Relaxed surfaces of Al2La3I4 (P-3m1)

Miller indices refer to the conventional cell with roughly a = 4.4 Å, c = 20.1 Å. A slab's termination, or an adsorbate's site, needn't be the most stable one. Unless it was free, the lattice is the bulk crystal's, which may come from another functional.

A (0001) slab (2 Al, 4 I and 3 La atoms, net moment 0.1 μB), relaxed in r2SCAN with the first 3 atoms held:
9
Lattice="4.4188 0 0 -2.2094 3.8268 0 0 0 31.8847" pbc="T T F"
I 2.209 1.276 15.445
La 0 0 17.56
Al 0 2.551 19.59
I 2.209 1.276 7.804
La 0 0 9.84
I 0 2.551 11.856
Al 2.209 1.276 19.94
La 0 0 21.976
I 0 2.551 24.066
